Relaxed point defects in CdSnGeO5 (C2/c)

Each is one defect in a periodic cell, named by the atoms that it adds and removes. Nearby atoms may have rearranged, and its site needn't be the most stable one. Unless it was free, the lattice is the bulk crystal's, which may come from another functional.

One O vacancy (Cd10Ge10O49Sn10, charge +2), loosely relaxed in r2SCAN:
79
Lattice="6.3721 4.4684 -6.7247 7.2353 4.4684 6.6844 10.2055 -4.4684 -0.0302" pbc="T T T"
O 13.497 1.883 -6.02
Cd 15.892 1.535 -5.36
O 8.886 3.715 -5.097
Ge 12.383 2.758 -4.983
O 11.129 1.728 -4.301
O 17.918 1.81 -4.309
O 6.301 3.779 -3.693
O 13.312 3.278 -3.499
Sn 11.638 -0.055 -3.373
Sn 8.229 4.477 -3.384
O 6.857 0.699 -3.1
O 10.157 5.075 -2.994
O 13.696 0.433 -2.8
O 12.205 -1.912 -2.618
O 15.681 2.71 -2.507
O 8.771 2.718 -2.418
Ge 14.049 2.065 -2.268
Cd 14.516 -1.533 -2.016
Ge 7.544 1.621 -1.773
Ge 10.971 6.066 -1.8
O 11.054 0.806 -1.688
O 17.656 0.75 -1.703
O 14.456 5.212 -1.73
O 4.355 0.775 -1.595
Cd 17.725 2.89 -1.451
Cd 10.797 2.967 -1.467
O 9.916 -1.926 -0.802
O 20.101 2.526 -0.78
O 6.42 2.619 -0.782
O 11.739 4.83 -0.778
O 18.485 4.814 -0.812
O 1.492 0.349 -0.702
O 8.26 0.377 -0.736
O 13.418 2.477 -0.691
Sn 10.202 0.007 -0.064
Sn 20.413 4.448 -0.079
Sn 3.427 0.033 0.021
Sn 13.633 4.436 -0.038
Sn 7.02 4.416 0.061
O 12.106 -0.375 0.633
O 15.577 4.102 0.632
O 22.357 4.064 0.571
O 13.934 6.372 0.628
O 10.525 1.921 0.691
O 17.327 1.897 0.709
O 8.868 4.107 0.722
O 3.723 1.919 0.77
O 5.364 -0.309 0.915
O 15.966 -0.605 1.43
Cd 16.242 6.03 1.491
O 9.32 -0.755 1.569
Cd 5.934 1.675 1.616
O 12.731 3.692 1.59
O 19.574 3.717 1.586
Ge 12.79 -1.607 1.708
Cd 12.775 1.503 1.681
Ge 16.208 2.849 1.714
Ge 12.857 7.307 1.669
Ge 9.501 2.825 1.811
Cd 9.464 6.012 1.772
O 8.151 1.811 2.392
O 14.961 1.855 2.473
O 11.631 6.296 2.476
O 13.523 -0.591 2.954
O 16.949 3.729 3.045
O 10.189 3.854 3.058
Sn 15.473 0.007 3.289
Sn 8.859 0.066 3.299
Sn 12.168 4.457 3.339
O 10.69 0.94 3.502
O 17.46 0.533 3.632
O 5.801 2.587 4.049
O 12.738 2.683 4.233
Ge 18.219 1.55 4.866
Ge 11.471 1.661 4.919
Cd 14.932 2.941 4.894
O 14.92 0.753 5.032
Cd 7.96 2.921 5.092
O 10.407 2.565 6.003

One Cd vacancy (Cd9Ge10O50Sn10, charge -1, atomic moments summing to 0.8 μB), loosely relaxed in r2SCAN:
79
Lattice="6.3721 4.4684 -6.7247 7.2353 4.4684 6.6844 10.2055 -4.4684 -0.0302" pbc="T T T"
O 13.508 1.946 -6.159
Ge 12.448 2.864 -5.112
O 8.95 3.739 -5.062
Cd 9.019 1.544 -5.015
O 11.273 1.869 -4.258
O 18.139 1.965 -3.998
O 13.22 3.897 -3.895
O 6.299 3.749 -3.679
Sn 11.724 0.021 -3.419
Sn 8.213 4.465 -3.365
Sn 15.073 4.505 -3.297
O 13.668 0.513 -2.878
O 6.842 0.452 -2.843
O 10.21 4.857 -2.815
O 12.129 -1.887 -2.676
O 8.729 2.58 -2.545
O 15.565 2.752 -2.371
Cd 14.526 -1.461 -1.971
Ge 10.959 -2.851 -1.752
Cd 17.819 2.957 -1.83
O 4.156 0.827 -1.681
O 11.01 0.816 -1.741
O 17.731 0.761 -1.696
Ge 7.538 1.594 -1.692
Ge 14.389 1.624 -1.708
O 14.287 5.34 -1.682
Ge 10.928 6.04 -1.708
Cd 7.499 -1.529 -1.634
Cd 10.917 2.981 -1.649
O 9.755 -1.762 -1.076
O 19.963 2.584 -0.898
O 6.386 2.591 -0.804
O 13.19 2.585 -0.806
O 18.459 4.845 -0.665
O 15.058 0.466 -0.551
O 1.469 0.538 -0.52
O 8.24 0.459 -0.507
O 11.664 4.936 -0.532
Sn 10.196 -0.01 -0.138
Sn 20.469 4.457 -0.091
Sn 3.4 0.045 0.001
Sn 6.814 4.471 0.003
Sn 13.612 4.473 -0.006
O 22.377 3.723 0.233
O 12.053 -0.541 0.495
O 8.78 4.012 0.523
O 15.566 4.022 0.469
O 5.341 -0.36 0.592
O 10.61 1.844 0.74
O 17.474 1.853 0.832
O 14.061 6.315 0.84
O 3.814 1.869 0.879
Cd 12.916 1.494 1.481
O 9.444 -0.825 1.648
Ge 16.293 2.9 1.622
O 19.755 3.72 1.606
Ge 12.849 7.351 1.645
Ge 12.842 -1.6 1.678
Ge 9.461 2.84 1.663
O 6.078 3.687 1.658
O 12.851 3.661 1.658
Cd 9.478 5.972 1.66
Cd 6.013 1.51 1.751
O 8.262 1.786 2.42
O 15.124 1.897 2.479
O 11.664 6.292 2.47
O 13.569 -0.345 2.693
O 17.008 4.066 2.74
O 10.175 3.928 2.854
Sn 15.529 0.014 3.273
Sn 12.118 4.448 3.339
O 10.645 0.59 3.735
O 17.481 0.398 3.863
O 5.674 2.541 4.044
O 12.561 2.641 4.239
O 14.79 0.744 4.941
Ge 11.364 1.6 5.01
Cd 7.801 3.035 5.289
O 10.235 2.597 5.942

One Ge vacancy (Cd10Ge9O50Sn10, charge -4), loosely relaxed in r2SCAN:
79
Lattice="6.3721 4.4684 -6.7247 7.2353 4.4684 6.6844 10.2055 -4.4684 -0.0302" pbc="T T T"
O 13.604 1.806 -5.998
Cd 15.969 1.446 -5.423
Ge 12.436 2.759 -5.046
O 9.132 3.691 -4.996
Cd 8.937 1.499 -4.786
O 11.197 1.641 -4.488
O 18.248 1.955 -4.074
O 6.389 4.183 -4.116
O 13.172 3.54 -3.678
Sn 15.038 4.397 -3.452
Sn 11.667 -0.006 -3.364
Sn 8.317 4.477 -3.364
O 6.778 0.393 -2.801
O 13.6 0.52 -2.848
O 12.111 -1.881 -2.577
O 8.544 2.53 -2.65
O 10.207 4.688 -2.559
O 15.529 2.671 -2.42
O 17.556 0.772 -1.856
Cd 17.724 2.966 -1.822
O 14.353 5.353 -1.768
Cd 14.314 -1.445 -1.71
O 10.893 0.866 -1.737
Ge 7.485 1.53 -1.654
Ge 14.319 1.64 -1.667
Ge 10.935 6.062 -1.729
Ge 10.989 -2.877 -1.649
O 4.269 0.858 -1.538
O 19.906 2.657 -1.059
O 9.734 -1.883 -0.887
O 6.388 2.577 -0.757
O 13.253 2.645 -0.674
Cd 10.512 3.107 -0.743
O 8.26 0.377 -0.568
O 15.065 0.429 -0.59
O 18.419 4.934 -0.594
O 11.723 5.25 -0.376
O 1.506 0.691 -0.292
Sn 20.338 4.416 -0.063
Sn 13.667 4.601 -0.058
Sn 3.436 -0.003 0.038
Sn 10.253 0.011 -0.008
Sn 6.913 4.491 -0.041
O 12.173 -0.84 0.174
O 22.293 3.882 0.347
O 8.844 4.172 0.295
O 5.413 -0.492 0.575
O 15.592 4.131 0.554
O 17.395 1.962 0.665
O 10.791 1.683 0.891
O 14.111 6.343 0.95
O 3.958 1.788 1.004
Ge 12.918 -1.586 1.571
Cd 6.15 1.559 1.553
Ge 16.27 2.902 1.622
O 19.663 3.575 1.631
O 12.845 3.867 1.644
Ge 12.861 7.363 1.625
O 9.553 -0.923 1.653
Cd 12.798 1.67 1.668
O 6.152 3.818 1.665
Cd 9.464 5.803 1.651
O 8.141 1.566 2.295
O 15.097 1.923 2.511
O 13.552 -0.268 2.566
O 11.775 6.5 2.709
O 16.953 3.906 2.904
O 10.097 4.195 3.008
Sn 15.493 0.014 3.278
Sn 12.017 4.509 3.355
O 10.632 0.458 3.838
O 17.455 0.443 3.921
O 5.543 2.515 3.868
Cd 8.487 2.99 3.905
O 12.528 2.595 4.111
Cd 14.791 2.93 4.922
O 14.715 0.736 4.954
Ge 11.342 1.601 4.975
O 10.199 2.7 5.756

One Ge vacancy (Cd10Ge9O50Sn10, charge -3, atomic moments summing to 0.8 μB), loosely relaxed in r2SCAN:
79
Lattice="6.3721 4.4684 -6.7247 7.2353 4.4684 6.6844 10.2055 -4.4684 -0.0302" pbc="T T T"
O 13.606 1.818 -5.981
Cd 15.961 1.454 -5.373
Ge 12.424 2.775 -5.062
O 9.135 3.688 -5.007
Cd 8.958 1.489 -4.826
O 11.196 1.679 -4.444
O 18.264 1.93 -4.038
O 6.396 4.171 -4.025
O 13.147 3.638 -3.731
Sn 11.651 -0.002 -3.367
Sn 15.047 4.42 -3.448
Sn 8.351 4.453 -3.35
O 13.593 0.515 -2.865
O 6.749 0.406 -2.79
O 12.088 -1.874 -2.575
O 8.574 2.523 -2.632
O 10.245 4.69 -2.573
O 15.542 2.636 -2.457
Cd 17.744 2.97 -1.807
O 14.372 5.354 -1.762
Cd 14.261 -1.469 -1.709
O 17.736 0.748 -1.727
O 10.892 0.849 -1.735
Ge 7.475 1.546 -1.657
Ge 14.29 1.657 -1.702
Ge 10.947 6.06 -1.706
Ge 10.965 -2.865 -1.631
O 4.193 0.836 -1.592
O 19.923 2.635 -0.989
O 9.711 -1.862 -0.883
Cd 10.729 3.03 -0.942
O 6.344 2.599 -0.793
O 13.21 2.678 -0.75
O 15.014 0.457 -0.585
O 18.43 4.948 -0.585
O 8.241 0.412 -0.546
O 11.73 5.209 -0.376
O 1.486 0.691 -0.286
Sn 16.976 0.011 -0.058
Sn 20.358 4.429 -0.056
Sn 13.684 4.607 -0.053
Sn 3.417 -0.001 0.022
Sn 10.23 0.021 0.002
O 12.153 -0.825 0.22
O 8.858 4.16 0.163
O 22.32 3.924 0.403
O 5.393 -0.513 0.52
O 15.608 4.075 0.508
O 17.408 1.887 0.737
O 10.782 1.731 0.834
O 3.966 1.797 0.974
O 14.127 6.348 0.963
Ge 12.918 -1.604 1.589
Cd 6.144 1.489 1.615
Ge 16.262 2.885 1.632
O 19.641 3.609 1.628
O 12.884 3.837 1.637
O 9.55 -0.908 1.662
Cd 12.774 1.636 1.69
O 6.191 3.768 1.7
Cd 9.462 5.877 1.686
Ge 12.887 7.373 1.658
O 8.173 1.61 2.311
O 15.088 1.897 2.503
O 13.565 -0.3 2.593
O 11.757 6.49 2.678
O 16.937 3.923 2.886
O 10.072 4.183 2.866
Sn 15.5 0.01 3.297
Sn 11.99 4.499 3.309
O 10.649 0.443 3.841
O 17.451 0.457 3.924
O 5.561 2.528 3.913
Cd 8.497 3.015 3.937
O 12.505 2.6 4.088
O 14.719 0.747 4.966
Ge 11.341 1.601 4.975
Cd 14.757 2.948 4.955
O 10.178 2.699 5.732

One Sn vacancy (Cd10Ge10O50Sn9, charge -4), loosely relaxed in r2SCAN:
79
Lattice="6.3721 4.4684 -6.7247 7.2353 4.4684 6.6844 10.2055 -4.4684 -0.0302" pbc="T T T"
O 13.567 1.801 -5.853
Cd 15.998 1.623 -5.347
Ge 12.36 2.813 -5.023
O 9.024 3.605 -5.04
Cd 8.835 1.426 -4.692
O 11.155 1.765 -4.303
O 18.142 1.846 -4.304
O 6.356 4.085 -4.003
O 13.026 4.032 -3.931
Sn 8.29 4.469 -3.377
Sn 11.671 0.003 -3.315
O 6.835 0.729 -3.091
O 13.757 0.434 -2.853
O 10.223 4.852 -2.75
O 12.09 -1.957 -2.633
O 8.644 2.621 -2.484
O 15.628 2.702 -2.48
Cd 17.948 3.043 -2.091
Ge 14.424 1.653 -1.76
O 14.39 5.224 -1.752
Ge 10.892 -2.885 -1.696
O 4.219 0.829 -1.652
O 11.124 0.772 -1.652
O 17.761 0.864 -1.745
Ge 7.324 1.705 -1.704
Ge 10.97 6.043 -1.681
Cd 14.105 -1.434 -1.451
Cd 10.789 2.845 -1.438
Cd 7.643 -1.414 -1.153
O 6.182 2.899 -1.056
O 19.984 2.576 -0.863
O 13.217 2.666 -0.93
O 9.732 -2.038 -0.765
O 18.458 4.886 -0.684
O 1.502 0.435 -0.565
O 11.688 4.966 -0.488
O 7.682 0.675 -0.35
O 15.094 0.741 -0.417
Sn 20.381 4.444 -0.056
Sn 3.421 -0.109 -0.028
Sn 16.993 0.108 -0.032
Sn 13.64 4.492 -0.044
O 12.73 -0.675 0.289
O 5.319 -0.745 0.357
O 22.334 3.969 0.388
O 8.704 4.032 0.536
O 15.563 4.052 0.584
O 10.68 2.037 0.705
O 14.037 6.359 0.764
O 17.458 1.867 0.914
O 4.027 1.568 1.025
Cd 12.765 1.412 1.097
Cd 6.31 1.434 1.388
Ge 13.09 -1.706 1.641
O 9.286 -0.774 1.593
Ge 9.52 2.884 1.636
O 5.989 3.638 1.622
O 12.902 3.64 1.628
Ge 12.845 7.361 1.613
Ge 16.192 2.827 1.697
O 19.63 3.713 1.652
Cd 9.387 5.989 1.834
O 14.974 1.727 2.346
O 11.672 6.326 2.433
O 8.322 1.956 2.572
O 16.899 3.875 2.936
O 10.176 4.03 2.853
O 13.578 -0.731 3.031
Sn 8.741 -0.003 3.256
Sn 15.489 -0.016 3.324
Sn 12.157 4.483 3.3
O 10.749 0.593 3.689
O 17.471 0.439 3.77
O 5.77 2.612 4.225
O 12.675 2.742 4.278
Cd 8.052 2.947 4.824
Ge 11.456 1.642 4.927
O 14.745 0.828 4.996
O 10.19 2.603 5.709

One interstitial O atom (Cd10Ge10O51Sn10, charge -2), loosely relaxed in r2SCAN:
81
Lattice="6.3721 4.4684 -6.7247 7.2353 4.4684 6.6844 10.2055 -4.4684 -0.0302" pbc="T T T"
O 13.637 1.921 -5.946
Ge 12.445 2.908 -5.121
Cd 15.764 1.518 -4.975
O 9.045 3.66 -5.046
Cd 9.146 1.522 -4.654
O 18.152 1.931 -4.121
O 11.384 1.951 -4.083
O 13.167 4.163 -4.104
O 6.366 4.024 -3.948
Sn 8.293 4.475 -3.381
Sn 11.809 0.038 -3.34
O 15.31 2.456 -2.928
O 6.833 0.465 -2.791
O 10.222 4.876 -2.795
O 12.118 -1.911 -2.599
O 13.649 0.463 -2.573
O 8.673 2.565 -2.598
O 10.835 0.823 -1.757
Cd 17.744 2.942 -1.807
Ge 10.943 -2.851 -1.657
O 17.72 0.734 -1.737
O 4.068 0.812 -1.709
O 14.379 5.116 -1.727
Ge 10.905 6.075 -1.687
Cd 14.304 -1.483 -1.623
Ge 7.545 1.606 -1.624
Cd 10.968 2.985 -1.575
Ge 14.596 1.658 -1.478
O 9.696 -1.786 -1.008
O 19.932 2.68 -0.934
O 6.35 2.573 -0.784
O 13.24 2.584 -0.725
O 15.969 2.603 -0.47
O 11.654 4.951 -0.543
O 15.048 0.257 -0.425
O 8.247 0.524 -0.432
O 18.435 5.085 -0.447
O 1.453 0.707 -0.302
Sn 10.214 -0.006 -0.066
Sn 20.399 4.553 -0.098
Sn 3.357 -0.008 -0.019
Sn 6.863 4.486 0.032
Sn 13.645 4.508 0.02
O 8.783 3.677 0.242
O 12.157 -0.638 0.288
O 5.289 -0.561 0.382
O 22.35 4.143 0.417
O 13.877 6.516 0.487
O 10.748 1.802 0.845
O 3.889 1.801 0.88
O 17.677 1.638 1.109
O 15.359 4.407 1.078
Ge 16.347 2.892 1.358
Cd 6.159 1.499 1.468
Cd 12.997 1.541 1.502
Ge 12.879 -1.606 1.573
O 9.594 -0.774 1.634
Ge 9.524 2.848 1.6
O 12.761 3.724 1.642
Ge 12.833 7.42 1.558
O 6.237 3.631 1.733
O 19.876 3.794 1.664
Cd 9.494 6.081 1.915
O 15.223 1.905 2.418
O 11.766 6.38 2.509
O 13.617 -0.361 2.595
O 8.422 1.883 2.59
O 17.206 3.876 2.661
O 10.156 4.088 2.697
Sn 8.746 -0.036 3.29
Sn 15.565 0.015 3.259
Sn 12.107 4.49 3.335
O 10.693 0.395 3.917
O 17.492 0.352 4.004
O 12.506 2.607 4.104
O 5.681 2.606 4.155
Cd 14.893 2.966 4.621
O 14.702 0.801 4.886
Ge 11.349 1.625 5.014
Cd 7.899 2.865 4.996
O 10.114 2.707 5.678

One interstitial O atom (Cd10Ge10O51Sn10, charge -1, atomic moments summing to 0.9 μB), loosely relaxed in r2SCAN:
81
Lattice="6.3721 4.4684 -6.7247 7.2353 4.4684 6.6844 10.2055 -4.4684 -0.0302" pbc="T T T"
O 13.641 1.906 -5.941
Ge 12.439 2.897 -5.126
Cd 15.775 1.52 -5.001
O 9.051 3.67 -5.047
Cd 9.123 1.528 -4.736
O 11.363 1.941 -4.104
O 18.154 1.934 -4.128
O 13.164 4.148 -4.105
O 6.358 4.053 -3.944
Sn 8.287 4.48 -3.382
Sn 11.774 0.041 -3.34
O 15.331 2.468 -2.901
O 6.856 0.441 -2.79
O 10.216 4.881 -2.793
O 12.09 -1.904 -2.608
O 13.628 0.43 -2.597
O 8.662 2.565 -2.62
Cd 17.772 2.958 -1.859
Ge 10.936 -2.856 -1.654
O 4.073 0.816 -1.712
O 10.837 0.833 -1.746
O 17.728 0.764 -1.723
O 14.342 5.131 -1.74
Ge 10.893 6.083 -1.687
Cd 14.302 -1.48 -1.597
Ge 7.555 1.596 -1.632
Cd 10.905 2.994 -1.571
Ge 14.507 1.646 -1.549
O 9.697 -1.794 -0.98
O 19.918 2.681 -0.936
O 6.351 2.572 -0.801
O 13.219 2.594 -0.745
O 15.116 0.35 -0.469
O 11.619 4.968 -0.516
O 8.257 0.537 -0.419
O 15.958 2.666 -0.411
O 18.433 5.087 -0.45
O 1.451 0.689 -0.313
Sn 10.226 -0.007 -0.057
Sn 20.392 4.538 -0.089
Sn 3.363 -0.004 -0.023
Sn 6.907 4.44 0.026
Sn 13.589 4.522 -0.011
O 8.815 3.664 0.233
O 12.178 -0.628 0.283
O 5.298 -0.568 0.369
O 22.344 4.094 0.412
O 13.948 6.476 0.58
O 15.47 4.342 0.837
O 3.895 1.815 0.859
O 10.769 1.797 0.863
O 17.682 1.631 1.1
Cd 6.151 1.493 1.482
Ge 16.384 2.848 1.455
Ge 12.886 -1.603 1.571
O 9.598 -0.774 1.644
Cd 12.978 1.547 1.563
Ge 9.538 2.839 1.607
Ge 12.85 7.413 1.579
O 6.211 3.634 1.717
O 12.864 3.739 1.665
O 19.816 3.785 1.661
Cd 9.521 6.075 1.921
O 15.214 1.903 2.45
O 11.776 6.378 2.523
O 13.618 -0.367 2.609
O 8.414 1.898 2.591
O 17.131 3.936 2.696
O 10.187 4.085 2.682
Sn 8.732 -0.022 3.281
Sn 15.563 0.002 3.275
Sn 12.125 4.492 3.339
O 10.672 0.398 3.926
O 17.491 0.354 3.991
O 12.5 2.595 4.083
O 5.688 2.598 4.162
Cd 14.853 2.954 4.735
O 14.703 0.788 4.901
Ge 11.345 1.627 5.016
Cd 7.911 2.879 5.003
O 10.113 2.706 5.687

One interstitial Cd atom (Cd11Ge10O50Sn10, charge +2), loosely relaxed in r2SCAN:
81
Lattice="6.3721 4.4684 -6.7247 7.2353 4.4684 6.6844 10.2055 -4.4684 -0.0302" pbc="T T T"
O 13.864 1.815 -5.932
Ge 12.579 2.822 -5.266
Cd 9.226 1.677 -5.063
Cd 15.893 1.691 -4.886
O 9.388 3.934 -4.927
O 6.388 4.18 -4.366
O 11.465 2.002 -4.171
O 13.257 4.147 -4.223
O 18.209 1.985 -4.115
Cd 11.23 5.148 -4.072
Sn 11.714 0.092 -3.396
Sn 8.2 4.521 -3.379
O 8.573 2.575 -2.867
O 11.964 -1.889 -2.718
O 6.88 0.306 -2.741
O 13.637 0.39 -2.661
O 15.381 2.583 -2.713
O 10.024 4.889 -2.308
Cd 14.367 -1.524 -1.918
O 4.076 0.789 -1.796
O 17.409 0.752 -1.846
O 10.799 0.859 -1.801
Ge 7.559 1.62 -1.809
O 14.176 5.273 -1.797
Ge 10.891 -2.852 -1.685
Ge 14.352 1.628 -1.622
Cd 17.634 2.917 -1.649
Cd 10.825 3.006 -1.387
Ge 10.925 6.204 -1.318
O 9.668 -1.783 -0.971
O 6.324 2.642 -1.014
O 13.112 2.652 -0.882
O 19.746 2.694 -0.822
O 1.451 0.625 -0.4
O 8.321 0.77 -0.445
O 15.061 0.692 -0.302
O 11.698 5.023 -0.267
O 18.563 5.355 -0.25
Sn 10.236 0.016 -0.089
Sn 17.007 0.006 -0.052
Sn 3.412 0.069 -0.094
Sn 20.43 4.497 -0.077
Sn 13.715 4.46 -0.043
O 12.026 7.802 0.003
O 15.644 3.705 0.141
O 12.15 -0.67 0.199
O 8.738 3.702 0.222
O 5.423 -0.519 0.326
O 17.612 1.795 0.823
O 10.802 1.865 0.784
O 14.271 6.279 0.818
O 3.954 1.854 0.86
Cd 6.828 1.524 1.036
Cd 13.054 1.538 1.441
Ge 12.937 7.274 1.439
Ge 12.892 -1.564 1.517
Ge 16.371 2.872 1.519
Ge 9.594 2.915 1.557
O 9.599 -0.632 1.673
O 6.233 3.566 1.659
O 13.116 3.686 1.68
O 19.929 3.803 1.713
Cd 9.486 6.117 1.834
O 13.632 -0.3 2.502
O 10.268 4.198 2.549
O 17.053 4.175 2.506
O 15.333 1.892 2.566
O 8.537 1.978 2.627
O 11.944 6.417 2.618
Sn 15.547 -0.086 3.237
Sn 12.19 4.46 3.266
Sn 8.787 0.066 3.362
O 17.445 0.32 3.982
O 5.453 2.434 4.025
O 12.451 2.572 4.035
O 10.674 0.353 4.154
Cd 14.821 2.838 4.694
O 14.694 0.679 4.89
Cd 7.968 2.962 5.02
Ge 11.401 1.657 5.104
O 10.143 2.67 5.872

One interstitial Ge atom (Cd10Ge11O50Sn10, charge +4), loosely relaxed in r2SCAN:
81
Lattice="6.3721 4.4684 -6.7247 7.2353 4.4684 6.6844 10.2055 -4.4684 -0.0302" pbc="T T T"
O 13.688 1.856 -5.893
Ge 12.426 2.833 -5.129
O 9.047 3.73 -5.086
Cd 15.688 1.371 -4.83
O 17.902 1.832 -4.215
O 11.256 1.866 -4.236
O 13.168 3.923 -3.922
O 6.342 3.845 -3.81
Sn 11.675 -0.016 -3.456
Sn 15.078 4.401 -3.415
Sn 8.298 4.495 -3.377
O 13.694 0.491 -3.022
O 10.248 4.995 -2.938
O 6.861 0.418 -2.713
O 12.145 -1.859 -2.621
O 15.469 2.536 -2.543
O 8.752 2.664 -2.478
Cd 4.392 2.955 -2.262
Cd 11.014 3.033 -1.923
O 14.516 5.262 -1.757
Ge 10.986 -2.847 -1.721
O 4.146 0.836 -1.735
O 11.173 0.845 -1.725
O 17.643 0.81 -1.718
Ge 7.583 1.629 -1.655
Ge 14.227 1.553 -1.724
Ge 10.948 6.094 -1.742
Cd 7.509 -1.443 -1.551
Cd 17.595 2.944 -1.149
O 9.807 -1.788 -0.921
O 19.986 2.645 -0.942
O 6.352 2.61 -0.827
O 13.187 2.579 -0.763
O 11.737 4.924 -0.682
O 1.472 0.435 -0.593
O 14.791 0.252 -0.498
O 18.476 4.991 -0.478
O 8.313 0.555 -0.429
Sn 10.246 0.062 -0.181
Sn 13.683 4.513 -0.115
Sn 3.422 0.046 -0.049
Sn 6.859 4.402 -0.018
Sn 20.458 4.435 -0.023
O 15.654 3.898 0.348
O 5.396 -0.514 0.41
O 22.42 4.017 0.435
O 12.205 -0.5 0.622
O 8.732 3.968 0.573
O 14.154 6.382 0.634
Ge 14.079 -0.888 0.883
O 3.942 1.846 0.857
O 10.712 1.793 0.873
O 17.375 1.77 0.869
Cd 16.371 6.003 1.44
O 15.868 -0.729 1.543
Ge 12.964 7.301 1.542
Cd 12.876 1.802 1.62
O 19.639 3.615 1.584
O 13.027 3.905 1.64
O 9.856 -0.767 1.728
Ge 9.503 2.815 1.662
Ge 16.224 2.879 1.687
Cd 9.432 5.907 1.815
Cd 6 1.415 1.85
Ge 11.658 -0.912 2.372
O 11.749 6.312 2.393
O 8.304 1.789 2.477
O 15.039 1.849 2.483
O 13.509 -0.429 2.617
O 10.212 3.945 2.817
O 16.934 4.06 2.782
Sn 12.163 4.476 3.326
Sn 15.543 0.087 3.439
O 10.923 0.202 3.783
O 17.492 0.513 3.757
O 12.563 2.519 3.95
O 5.755 2.638 4.089
O 14.667 0.846 5.011
Ge 11.5 1.565 4.966
Cd 8.072 2.989 4.96
O 10.293 2.579 5.755

One interstitial Ge atom (Cd10Ge11O50Sn10, charge +2), loosely relaxed in r2SCAN:
81
Lattice="6.3721 4.4684 -6.7247 7.2353 4.4684 6.6844 10.2055 -4.4684 -0.0302" pbc="T T T"
O 13.557 1.916 -6.075
Cd 15.962 1.575 -5.469
O 8.907 3.69 -5.06
Cd 8.982 1.524 -5.019
Ge 12.504 2.802 -4.976
O 17.949 1.778 -4.345
O 11.219 1.845 -4.249
O 6.342 3.703 -3.601
O 13.511 3.26 -3.542
Sn 11.694 -0.009 -3.449
Sn 8.267 4.463 -3.361
O 13.716 0.487 -3.239
O 6.832 0.655 -3.011
O 10.232 4.987 -2.976
O 12.188 -1.892 -2.68
O 8.794 2.645 -2.465
O 15.832 2.762 -2.506
Ge 14.339 1.852 -2.332
Cd 14.525 -1.491 -2.083
Ge 11.049 -2.91 -1.794
Ge 10.997 6.031 -1.786
O 11.211 0.791 -1.685
O 17.857 0.789 -1.682
Ge 7.567 1.611 -1.731
Cd 10.919 2.952 -1.746
O 14.443 5.223 -1.717
O 4.252 0.813 -1.602
Cd 17.805 2.927 -1.416
O 15.043 0.488 -1.007
O 9.918 -1.878 -0.88
O 13.374 2.435 -0.899
O 20.147 2.518 -0.775
O 8.321 0.377 -0.705
O 6.47 2.562 -0.698
O 11.729 4.783 -0.743
O 1.515 0.451 -0.563
O 18.485 4.854 -0.647
Sn 10.261 0.041 -0.105
Sn 17.025 0.017 -0.077
Sn 13.615 4.427 -0.031
Sn 20.456 4.434 -0.027
Sn 3.465 0.05 0.091
Ge 13.808 0.93 0.299
O 12.294 -0.524 0.405
O 15.526 4.043 0.587
O 22.416 4.08 0.601
O 10.607 1.904 0.739
O 8.693 4.081 0.691
O 13.95 6.355 0.676
O 17.303 1.905 0.752
O 5.442 -0.307 0.873
O 3.84 1.871 0.914
O 15.863 -0.53 1.455
O 19.535 3.651 1.532
O 9.581 -0.725 1.605
Cd 6.036 1.711 1.592
O 12.795 3.656 1.646
Ge 12.841 -1.645 1.733
Ge 9.454 2.846 1.705
Cd 9.438 5.957 1.676
Ge 12.888 7.317 1.708
Ge 16.229 2.908 1.751
Cd 12.507 1.537 2.382
O 8.19 1.763 2.359
O 11.618 6.311 2.452
O 15.147 1.973 2.784
O 16.963 4.046 2.882
O 13.481 -0.584 3.002
O 10.192 3.845 2.961
Sn 8.875 0.058 3.309
Sn 12.132 4.503 3.348
Sn 15.527 0 3.352
O 10.728 0.879 3.68
O 17.526 0.406 3.771
O 5.81 2.559 4.053
O 12.645 2.716 4.36
Cd 14.897 2.93 4.982
O 14.875 0.712 5.059
Ge 11.408 1.673 5.117
Cd 7.98 2.946 5.183
O 10.296 2.604 6.077
